Relaxed structures: PbZr0.5Ti0.5O3/LaScO3 on KNbO3(001)

Each layer is strained to the substrate's lattice, and an alloy is one ordered cell. In a superlattice, the layers' middles were held while the interfaces relaxed.

Bulk PbZr0.5Ti0.5O3, strained in its (001) plane, started from a⁻a⁻c⁺ tilts (PbZr0.5Ti0.5O3), relaxed in r2SCAN:
{"group": "P2_1/c", "cell": {"a": 5.652, "b": 5.652, "c": 9.909, "beta": 124.74}, "sites": [["O", "4e", 0.1971, 0.0041, 0.2427], ["O", "4e", 0.2333, 0.7278, 0.0218], ["O", "4e", 0.2938, 0.2128, 0.0227], ["Pb", "4e", 0.2488, 0.0107, 0.7493], ["Ti", "2a", 0, 0, 0], ["Zr", "2d", 0.5, 0, 0.5]]}

A superlattice of the two layers (11 La, 72 O, 13 Pb, 11 Sc, 7 Ti and 6 Zr atoms), relaxed in r2SCAN:
120
Lattice="5.652 0 0 0 5.652 0 0.006 -0.2253 49.0618" pbc="T T T"
Ti 2.785 2.804 0.041
Sc 0.003 5.612 0.007
O 4.05 1.367 0.402
O 4.335 4.095 0.452
La 5.602 2.652 2.024
O 2.363 2.951 2.015
La 2.843 5.477 2.02
O 0.463 0.156 2.053
O 3.962 1.157 3.677
O 4.506 3.978 3.681
Sc 5.631 0.018 4.091
Sc 2.838 2.841 4.095
O 1.142 1.703 4.492
O 1.681 4.528 4.472
La 2.762 0.222 6.136
O 3.356 2.679 6.139
La 0.058 3.049 6.14
O 5.115 5.503 6.143
O 1.158 1.672 7.77
O 1.668 4.498 7.77
Sc 5.652 0 8.195
Sc 2.826 2.826 8.195
O 3.984 1.154 8.621
O 4.494 3.98 8.621
O 0.538 0.154 10.244
La 5.593 2.608 10.244
O 2.288 2.98 10.244
La 2.885 5.434 10.244
O 3.984 1.154 11.867
O 4.494 3.98 11.867
Sc 5.652 0 12.293
Sc 2.826 2.826 12.293
O 1.158 1.672 12.719
O 1.668 4.498 12.719
La 2.767 0.218 14.342
O 3.364 2.672 14.342
La 0.059 3.044 14.342
O 5.114 5.498 14.342
O 1.155 1.669 15.959
O 1.668 4.494 15.966
Sc 5.646 -0.003 16.389
Sc 2.828 2.817 16.39
O 3.975 1.14 16.811
O 4.494 3.973 16.822
O 0.525 0.142 18.431
O 2.307 2.957 18.436
La 2.875 5.414 18.441
La 5.595 2.607 18.46
O 3.975 1.144 20.059
O 4.49 3.954 20.13
Sc 0.008 -0.008 20.467
Sc 2.801 2.787 20.481
O 1.062 1.737 20.822
O 1.642 4.461 20.809
Pb 2.794 0.085 22.464
La 0.05 3.019 22.497
O 3.244 2.794 22.613
O 5.287 5.501 22.556
O 1.251 1.636 24.262
O 1.546 4.279 24.297
Ti 2.882 2.871 24.509
Zr 5.65 0.069 24.589
O 4.015 1.285 24.787
O 4.355 4.008 24.763
O 2.545 2.743 26.557
Pb 0.059 2.974 26.64
Pb 2.877 0.141 26.669
O 0.223 5.502 26.68
O 4.408 1.432 28.469
Zr 2.82 2.833 28.638
O 4.12 4.38 28.559
Ti 0.026 -0.002 28.661
O 1.551 1.111 28.76
O 1.155 4.018 28.821
O 5.462 0.001 30.643
Pb 2.892 0.05 30.693
Pb 5.639 2.801 30.734
O 2.987 2.606 30.756
O 1.663 4.308 32.578
Zr 5.654 -0.087 32.739
O 1.25 1.582 32.711
Ti 2.828 2.739 32.739
O 4.406 3.897 32.767
O 3.993 1.17 32.899
O 2.674 2.857 34.721
Pb 2.796 -0.148 34.796
Pb 0.035 2.766 34.762
O 0.158 5.413 34.838
O 4.49 1.448 36.659
Ti 5.655 -0.121 36.82
O 1.581 1.036 36.847
Zr 2.829 2.705 36.82
O 4.077 4.373 36.792
O 1.168 3.962 36.98
Pb 2.862 -0.095 38.843
O 5.501 -0.003 38.801
O 2.984 2.552 38.919
Pb 5.623 2.643 38.877
O 1.25 1.532 40.827
O 1.683 4.267 40.766
Ti 2.828 2.624 40.908
Zr 0.005 5.445 40.91
O 4.379 3.863 40.953
O 4.02 1.136 41.076
O 2.636 2.783 42.905
Pb 2.756 5.285 42.94
O 0.269 -0.09 43.005
Pb 0.039 2.421 42.973
O 4.243 1.142 44.83
O 4.422 4.037 44.88
Zr 2.863 2.597 45.004
Ti 5.642 5.41 45.043
O 1.248 1.395 45.135
O 1.569 4.302 45.17
O 5.497 -0.052 46.98
Pb 0.031 2.4 47.018
O 3.076 2.728 47.142
Pb 2.754 5.273 47.067
O 1.286 1.47 48.938
O 1.686 4.223 48.949
